Relaxed structures: amorphous Hf54Zr35Bi11 oxide

A learned potential made each cell by melting and quenching, and DFT then relaxed it at 0 K.

A cell of the glass, with its volume free (Bi4Hf18O66Zr12), relaxed in r2SCAN+rVV10:
100
Lattice="10.8253 0 0 0 10.8253 0 0 0 10.8253" pbc="T T T"
O 9.351 5.943 0.033
Zr 2.208 7.693 0.067
O 3.988 0.054 0.359
O 6.895 9.648 0.745
O 1.865 9.679 0.728
O 1.671 2.249 0.764
O 4.192 2.867 0.759
O 6.776 2.678 0.91
O 6.781 6.928 1.038
O 9.968 3.294 1.302
O 0.696 7.633 1.426
O 8.807 0.443 1.507
O 3.685 7.31 1.458
Zr 10.654 9.637 1.491
O 5.112 5.223 1.81
Hf 8.369 2.45 2.258
Bi 10.297 6.16 2.261
Hf 5.293 3.257 2.368
Hf 0.961 3.051 2.513
O 1.386 5.023 2.526
O 9.136 8.608 2.508
Bi 3.245 10.699 2.54
Zr 7.383 10.089 2.698
Zr 6.728 6.271 2.938
O 5.283 10.014 2.914
O 7.21 4.114 3.041
Hf 3.323 5.991 2.991
O 0.775 9.994 3.318
O 7.167 1.281 3.361
O 3.659 4.075 3.445
O 10.065 2.407 3.559
O 3.158 8.769 3.617
O 2 1.89 3.71
O 6.998 8.301 3.816
O 4.833 1.965 3.908
O 5.049 6.698 3.937
O 8.456 6.295 4.111
O 0.063 7.305 4.176
O 8.84 10.393 4.36
Hf 9.172 8.372 4.587
Hf 5.026 8.702 4.551
O 2.565 6.554 4.778
Bi 10.681 0.691 4.872
Hf 1.619 8.414 4.907
Hf 3.338 2.864 5.135
Hf 6.373 1.392 5.259
O 6.133 10.237 5.341
O 1.637 3.986 5.554
Bi 8.736 4.793 5.638
O 7.515 2.964 5.826
O 10.797 9.239 5.879
O 3.289 9.737 6.052
O 4.218 4.438 6.201
O 4.704 1.742 6.382
O 2.064 1.668 6.47
O 5.374 8.102 6.536
O 8.474 8.383 6.499
O 9.996 2.153 6.569
Hf 2.397 5.634 6.643
O 7.114 5.577 6.605
O 1.848 7.73 6.895
O 7.412 0.627 7.073
Zr 6.894 9.429 7.139
O 0.4 5.367 7.249
Hf 0.789 3.168 7.28
Hf 3.455 0.581 7.406
Zr 5.57 5.046 7.689
Hf 3.674 8.391 7.725
Zr 8.301 2.269 7.752
Zr 10.422 8.558 7.808
O 3.906 6.39 7.857
O 2.425 4.129 8.168
O 4.951 10.06 8.176
O 6.616 3.285 8.44
O 9.226 7.029 8.501
O 9.624 10.153 8.458
O 9.849 3.711 8.615
O 2.338 10.077 8.675
O 1.184 1.994 9.025
O 3.718 1.731 9.216
Hf 10.574 5.646 9.214
O 7.2 9.049 9.163
O 6.375 6.36 9.306
O 0.895 7.39 9.328
O 8.767 1.713 9.681
O 4.752 4.383 9.667
O 6.474 0.675 9.797
O 4.131 8.154 9.864
Hf 5.604 2.45 10.065
Hf 2.722 3.715 10.093
Zr 8.023 7.324 10.218
Hf 5.395 9.85 10.241
Zr 8.47 10.578 10.206
Hf 2.091 0.479 10.26
Zr 10.512 2.516 10.33
O 0.789 4.357 10.383
O 2.882 5.695 10.647
O 0.013 0.387 10.808
Zr 4.932 6.194 10.776
O 9.404 8.838 10.785

A cell of the glass, with its volume free (Bi4Hf19O68Zr12), relaxed in r2SCAN+rVV10:
103
Lattice="10.8805 0 0 0 10.8805 0 0 0 10.8805" pbc="T T T"
Hf 7.032 3.106 0.135
Bi 4.764 7.38 0.071
Bi 10.773 2.71 0.253
O 1.239 4.726 0.319
O 4.347 10.531 0.384
Zr 3.286 4.008 0.473
O 8.732 1.895 0.684
O 9.358 4.394 0.898
O 6.38 0.923 0.953
Zr 8.265 10.842 1.095
O 1.883 7.161 1.249
Bi 0.493 9.125 1.184
O 9.877 7.081 1.35
O 1.94 0.15 1.577
O 7.289 6.381 1.55
O 4.322 5.543 1.762
O 6.986 9.243 1.84
O 9.472 9.542 1.99
O 6.854 3.651 2.146
Hf 5.338 10.344 2.216
O 2.697 3.25 2.318
O 4.19 8.723 2.351
Bi 10.671 5.266 2.494
Hf 8.328 7.881 2.882
Hf 5.963 5.459 3.049
Hf 2.823 7.485 3.017
O 7.867 0.655 3.136
O 4.348 0.943 3.229
Zr 2.256 1.316 3.155
O 1.039 8.665 3.217
Zr 7.828 2.634 3.6
O 0.443 0.567 3.909
O 9.661 3.468 3.941
O 9.319 6.245 3.893
O 1.687 5.945 4.016
O 6.652 7.189 3.981
O 4.855 3.925 4.146
Hf 2.932 4.338 4.179
O 4.253 6.4 4.174
O 5.952 9.935 4.353
O 8.778 9.024 4.508
O 1.658 2.832 4.569
O 7.229 4.44 4.607
O 2.699 0.114 4.865
O 2.77 8.319 4.926
Hf 1.138 9.715 4.965
Hf 7.825 10.613 5.013
O 6.449 1.826 5.128
Hf 4.668 0.488 5.226
O 8.944 1.368 5.523
Zr 9.07 4.911 5.528
Zr 5.246 7.813 5.461
Zr 0.141 1.843 5.611
Hf 5.654 3.633 6.012
Hf 1.93 6.723 6.006
O 2.912 4.868 6.187
O 4.136 2.128 6.256
O 0.347 0.001 6.446
O 0.099 5.649 6.401
O 4.547 9.74 6.403
O 5.528 5.681 6.506
O 0.67 8.265 6.467
O 9.962 3.361 6.671
O 8.638 6.323 6.92
O 6.593 7.955 6.945
O 7.46 3.879 7.082
O 3.659 7.401 7.081
O 7.281 10.837 7.074
O 1.412 2.409 7.249
Zr 8.257 1.87 7.56
O 9.387 9.068 7.682
Hf 10.276 7.233 7.815
O 4.822 3.751 7.984
Hf 0.548 4.197 7.982
Zr 6.993 5.808 8.025
Hf 3.263 2.381 8.096
Hf 3.814 5.535 8.1
O 1.68 6.283 8.122
Zr 3.744 9.219 8.167
Hf 7.491 9.11 8.308
O 9.627 0.875 8.364
Hf 0.048 10.254 8.431
O 2.093 10.365 8.443
O 4.161 0.685 8.83
O 2.447 4.073 8.83
O 5.392 6.502 9.03
O 5.54 9.343 9.119
O 6.96 1.927 9.249
O 10.271 3.22 9.237
O 8.061 7.312 9.291
O 10.38 5.836 9.366
O 0.275 8.31 9.417
Hf 5.827 0.348 9.947
O 7.437 4.742 9.874
O 3.044 8.304 9.921
O 7.711 10.24 10.071
O 3.407 5.803 10.219
Zr 1.424 6.595 10.211
O 0.389 0.119 10.333
O 2.522 2.163 10.358
Zr 2.511 0.227 10.463
O 5.049 3.203 10.876
Hf 8.665 6.077 10.863

A cell of the glass, with its volume free (Bi4Hf18O66Zr12), relaxed in r2SCAN+rVV10:
100
Lattice="10.869 0 0 0 10.869 0 0 0 10.869" pbc="T T T"
O 3.7 2.136 0.135
O 5.32 8.703 0.166
O 3.289 4.999 0.273
Hf 10.725 1.618 0.508
O 0.692 5.393 0.456
Bi 4.354 0.293 1.202
Bi 7.698 7.934 1.17
O 10.178 10.561 1.279
O 8.736 2.072 1.367
Bi 4.641 3.62 1.373
O 0.974 7.63 1.432
O 1.599 0.843 1.487
Hf 1.205 9.656 1.514
O 3.68 7.284 1.574
O 6.28 1.482 1.665
Zr 2.113 5.994 1.934
O 0.329 2.958 1.955
Bi 9.871 4.752 2.155
O 7.828 9.596 2.541
O 9.089 7.019 2.594
O 6.908 4.439 2.69
O 2.663 4.107 2.815
O 3.895 1.642 2.912
O 6.133 7.463 2.879
O 2.607 9.665 2.967
Hf 7.493 2.519 3.072
Zr 1.843 2.167 3.164
O 5.274 9.97 3.319
Hf 9.48 10.589 3.257
O 0.469 5.768 3.437
Zr 4.07 8.234 3.414
O 0.164 9.243 3.351
O 2.75 6.76 3.853
O 9.101 3.688 3.969
Hf 6.363 5.778 4.063
O 0.248 0.833 4.173
O 8.58 1.247 4.239
Zr 10.141 7.504 4.317
Hf 7.018 8.875 4.299
O 5.998 2.278 4.517
O 4.605 4.987 4.547
Zr 4.68 0.597 4.638
O 0.935 3.357 4.662
Hf 2.378 4.94 4.809
O 8.973 9.305 4.805
Hf 1.545 10.086 4.93
O 2.654 1.064 4.953
O 7.96 6.961 4.961
O 5.389 7.694 5.209
Hf 10.082 2.467 5.312
O 3.562 9.544 5.313
O 6.504 10.498 5.375
O 0.816 8.342 5.587
O 6.886 4.714 5.705
O 3.201 3.451 5.872
Hf 5.204 3.537 5.99
O 10.32 6.357 6.055
Hf 8.506 5.615 6.521
O 2.444 5.972 6.51
O 4.711 1.629 6.707
O 9.185 3.767 6.783
O 1.301 10.831 6.839
O 9.233 1.217 6.917
Hf 4.476 8.455 6.895
Zr 7.445 0.32 7.024
Zr 2.351 1.856 6.952
O 0.521 2.607 7.151
Zr 1.063 7.111 7.242
O 5.45 10.004 7.618
O 2.659 8.524 7.659
O 5.521 3.923 7.976
O 7.8 6.133 8.226
O 8.05 9.656 8.199
Hf 9.758 2.647 8.435
O 6.871 1.525 8.482
O 3.113 0.707 8.6
O 2.958 3.278 8.56
O 0.183 8.601 8.624
O 0.325 5.767 8.743
O 5.161 7.673 8.674
Hf 1.818 10.065 8.717
Zr 4.694 2.087 8.99
Zr 6.807 4.756 9.315
Hf 6.184 9.48 9.422
O 2.466 6.644 9.547
O 8.412 3.62 9.645
Zr 1.778 4.524 9.645
Zr 9.534 9.892 9.664
O 0.431 0.141 9.817
O 9.198 1.17 9.811
O 0.339 2.983 9.901
O 5.485 0.413 10.115
Hf 0.589 7.288 10.315
O 5.985 3.1 10.43
Hf 4.304 7.002 10.489
O 2.031 9.08 10.572
Hf 7.353 1.533 10.672
O 5.918 5.848 10.74
O 9.636 8.161 10.727
O 7.711 10.162 10.684

A cell of the glass, with its volume free (Bi4Hf19O68Zr12), relaxed in r2SCAN+rVV10:
103
Lattice="10.8952 0 0 0 10.8952 0 0 0 10.8952" pbc="T T T"
Zr 9.264 3.444 0.34
O 10.742 1.81 0.352
Bi 5.852 8.392 0.525
O 5.816 0.107 0.627
O 8.17 1.665 0.768
O 1.717 5.226 0.814
O 5.627 6.117 0.801
O 7.48 4.406 0.877
Zr 1.833 1.45 1.006
O 8.165 7.803 1.114
O 3.643 8.128 1.084
Zr 1.77 8.927 1.305
Hf 3.537 6.089 1.367
Hf 9.636 0.474 1.568
O 10.189 4.356 1.737
O 10.738 8.094 1.734
O 4.207 4.249 1.905
O 0.731 10.754 1.904
O 3.509 1.152 2.125
O 1.729 3.047 2.32
Hf 6.191 4.739 2.547
Zr 5.36 0.328 2.555
O 5.86 2.444 2.599
O 5.73 9.159 2.677
O 2.013 6.531 2.814
Zr 9.001 7.825 2.949
Hf 0.77 4.802 2.979
O 4.725 6.36 3.146
O 10.121 1.489 3.237
O 9.455 9.907 3.158
Hf 3.614 2.949 3.281
O 2.253 9.355 3.265
O 7.367 6.35 3.415
O 7.06 0.433 3.731
O 10.008 6.317 3.778
O 7.678 3.872 3.913
Hf 0.522 10.332 3.949
O 5.176 4.039 4.429
Bi 5.907 7.73 4.365
O 4.543 1.449 4.521
O 10.486 4.033 4.539
Bi 2.669 7.601 4.542
O 1.463 1.1 4.575
Hf 6.575 2.248 4.627
O 2.365 4.034 4.553
O 7.974 8.514 4.639
Zr 8.729 5.217 4.945
Hf 10.524 2.118 5.108
O 0.744 8.7 5.179
Zr 8.291 10.464 5.201
O 8.542 1.816 5.493
O 1.268 6.25 5.517
O 10.221 10.883 5.572
Bi 3.017 1.169 6.136
O 6.884 5.984 6.141
O 6.702 0.553 6.364
Hf 5.301 4.701 6.353
O 4.086 10.243 6.396
Zr 2.013 4.614 6.515
O 6.445 3.079 6.557
O 3.755 6.029 6.65
O 0.838 2.83 6.801
O 9.013 3.936 6.795
O 9.368 6.747 6.83
Hf 0.369 7.654 6.833
O 3.728 3.324 6.883
O 8.215 9.46 7.096
O 5.715 8.331 7.162
Zr 7.925 2.138 7.531
Zr 7.486 7.5 7.737
O 2.247 7.968 7.701
Zr 5.502 10.382 7.693
O 0.639 5.808 7.844
O 1.664 0.469 8.205
O 9.811 1.314 8.23
Hf 9.636 5.131 8.246
O 10.888 9.139 8.237
Hf 4.169 7.294 8.299
O 5.18 4.715 8.462
O 4.931 1.315 8.717
O 2.144 4.124 8.711
Zr 9.226 10.257 8.718
Hf 0.76 2.229 8.756
O 7.362 0.458 8.949
O 7.9 5.751 8.884
Hf 3.954 3.085 8.999
O 4.075 9.248 9.029
Hf 2.008 9.58 9.03
O 5.953 7.079 9.322
O 7.668 3.149 9.373
O 8.384 8.409 9.359
O 10.448 3.735 9.499
Hf 1.402 5.801 9.879
O 3.36 6.341 9.942
O 2.404 2.178 10.122
Hf 6.404 5.071 10.059
O 10.219 6.169 10.086
O 1.167 7.993 10.34
Hf 6.495 1.631 10.422
O 5.266 3.259 10.532
O 9.748 10.107 10.748
Hf 9.803 7.981 10.796
O 2.207 10.403 10.863

A cell of the glass, with its volume free (Bi4Hf19O68Zr12), relaxed in r2SCAN+rVV10:
103
Lattice="10.9896 0 0 0 10.9896 0 0 0 10.9896" pbc="T T T"
Hf 4.668 6.548 0.072
O 0.983 7.309 0.068
Hf 7.877 1.672 0.201
Hf 7.818 5.871 0.237
O 8.253 3.795 0.264
Zr 1.945 9.175 0.346
O 9.94 1.785 0.371
Hf 4.682 0.784 0.534
Zr 7.636 9.231 0.746
O 0.261 10.442 0.726
O 6.07 2.305 0.817
O 1.089 3.335 0.994
O 3.27 2.07 1.225
O 3.976 4.856 1.233
O 3.649 9.964 1.204
O 8.826 7.538 1.367
O 8.379 0.085 1.464
O 10.296 5.156 1.462
O 4.252 7.374 1.817
Zr 10.875 7.078 1.88
O 6.75 5.591 2.019
Zr 5.986 3.796 2.219
O 1.39 8.512 2.309
Zr 10.257 0.583 2.368
O 6.632 8.917 2.472
O 4.994 0.504 2.557
O 1.614 5.837 2.746
O 10.19 2.606 2.931
Hf 0.674 4.006 2.877
Hf 4.682 9.184 2.888
O 1.194 0.467 3.049
Zr 3.046 1.23 3.12
Hf 3.563 5.877 3.135
O 7.432 2.94 3.264
O 10.243 9.789 3.509
Bi 7.857 7.058 3.6
O 4.726 4.136 3.747
O 10.081 6.794 3.7
O 2.24 3.079 3.759
O 3.165 10.263 3.893
O 4.069 7.588 4.143
Hf 1.246 9.459 4.121
O 9.043 0.919 4.317
Bi 6.782 1.028 4.505
Hf 9.086 3.176 4.638
O 10.74 4.43 4.616
O 5.598 9.868 4.768
O 4.032 1.478 4.995
O 8.436 8.582 5.15
O 8.245 5.118 5.15
O 3.142 5.442 5.235
Hf 3.451 3.432 5.464
O 6.267 7.103 5.472
O 0.378 8.002 5.543
Hf 9.588 10.23 5.478
Hf 10.568 6.181 5.69
O 2.615 8.871 5.729
O 0.575 10.584 5.702
O 7.472 2.555 5.889
Zr 3.895 10.469 5.923
Zr 3.952 7.111 6.188
Hf 6.798 9.039 6.237
O 7.768 10.812 6.366
O 10.003 2.705 6.522
O 2.066 2.611 6.702
Hf 7.257 5.926 6.787
O 0.796 5.218 7.034
O 4.848 8.848 6.993
O 9.198 6.427 7.097
O 4.488 3.145 7.206
Zr 1.176 9.105 7.287
O 5.182 5.87 7.442
O 2.506 10.852 7.398
O 10.019 9.557 7.501
O 5.046 0.352 7.567
Zr 8.305 2.536 7.745
O 2.622 7.401 7.689
Hf 0.575 3.452 7.783
O 7.339 7.875 7.848
O 7.176 4.212 8.018
Zr 3.36 1.551 8.217
O 0.233 7.489 8.385
Hf 9.283 7.862 8.641
Hf 5.209 4.312 8.715
O 9.873 3.236 8.953
Bi 5.042 9.679 9.103
O 7.87 1.34 9.266
O 1.762 2.358 9.304
Hf 1.745 6.559 9.294
O 1.25 9.638 9.417
O 3.511 5.247 9.663
O 4.352 2.693 9.8
O 0.99 4.687 9.752
Bi 10.524 10.926 9.752
O 3.629 0.127 9.874
O 9.154 6.252 9.866
O 9.043 9.314 10.125
O 3.37 7.866 10.206
O 6.095 5.189 10.343
Hf 2.708 3.562 10.788
Zr 10.351 3.785 10.889
O 6.479 7.633 10.916
O 6.343 10.699 10.86

A cell of the glass, with its volume free (Bi4Hf18O66Zr12), relaxed in r2SCAN+rVV10:
100
Lattice="10.9664 0 0 0 10.9664 0 0 0 10.9664" pbc="T T T"
O 0.073 0.357 0.654
Hf 3.286 4.365 0.767
Hf 7.148 4.779 0.831
Zr 5.736 7.599 0.913
O 1.309 7.883 0.867
O 4.256 2.549 1
O 9.598 8.76 1.006
O 6.359 9.412 1.176
Zr 2.806 9.188 1.262
Hf 9.144 10.754 1.352
O 5.178 5.368 1.482
O 7.585 6.769 1.499
Hf 0.308 2.135 1.785
O 2.002 3.276 1.919
O 9.228 1.709 2.021
O 2.741 5.722 2.146
Hf 10.917 8.241 2.423
O 4.43 7.901 2.499
O 8.013 4.397 2.587
O 3.824 10.507 2.604
O 10.563 6.26 2.806
Hf 5.907 10.484 2.842
O 5.673 1.427 2.918
Zr 3.671 1.873 2.859
O 1.643 1.085 3.028
O 10.448 10.218 3.087
O 10.589 3.4 3.24
O 1.723 9.053 3.16
O 7.907 10.654 3.15
Hf 8.458 6.333 3.305
Hf 4.422 5.838 3.432
O 4.006 3.84 3.7
Bi 1.141 4.961 3.67
Bi 8.641 2.651 3.837
O 9.112 8.162 3.769
O 6.46 6.319 3.946
Hf 3.533 8.818 4.291
O 2.915 6.866 4.376
Hf 0.867 10.918 4.481
O 5.466 9.535 4.589
Zr 8.946 9.923 4.782
O 3.86 1.625 4.99
O 9.827 0.938 5.132
O 8.716 5.768 5.291
O 2.541 10.174 5.378
O 6.422 3.514 5.554
O 4.679 5.548 5.621
O 0.783 6.465 5.645
O 10.803 9.548 5.72
Zr 4.428 3.449 5.756
Zr 6.763 5.477 5.849
O 1.271 1.309 6.032
O 10.443 3.841 5.987
O 4.023 8.107 6.182
O 7.629 9.822 6.263
O 2.642 4.416 6.507
Zr 2.644 6.523 6.475
Hf 5.798 9.001 6.633
Zr 3.16 0.725 6.692
Hf 10.554 2.106 6.833
Hf 10.229 5.809 6.763
O 6.552 7.133 7.02
O 4.706 10.555 7.402
O 3.866 2.482 7.595
O 9.947 7.7 7.634
Hf 0.381 9.314 7.668
O 6.359 4.756 7.898
O 1.966 8.055 7.984
O 8.864 2.155 8.067
O 9.209 4.788 8.235
O 0.828 5.528 8.241
O 10.613 0.204 8.289
O 2.157 10.698 8.255
O 0.685 2.878 8.415
O 3.387 6.084 8.438
Hf 2.534 3.969 8.534
Bi 7.836 0.302 8.572
O 6.407 1.906 8.592
Zr 5.375 6.397 8.654
O 5.377 8.486 8.682
Hf 7.615 3.572 8.915
Hf 3.857 9.789 9.239
O 0.168 8.771 9.639
Zr 1.008 0.934 9.822
O 2.656 2.143 9.827
O 4.185 4.213 9.815
Hf 10.624 4.395 9.759
Zr 1.495 7.039 9.796
Bi 9.224 7.881 9.937
Zr 4.818 2.15 9.976
O 4.927 0.139 10.123
O 6.416 6.307 10.324
O 1.764 4.947 10.417
O 10.557 6.337 10.436
O 8.302 0.151 10.6
O 6.473 3.295 10.641
O 8.728 4.318 10.597
O 3.842 8.12 10.732
O 2.409 10.407 10.74
O 0.109 2.745 10.849
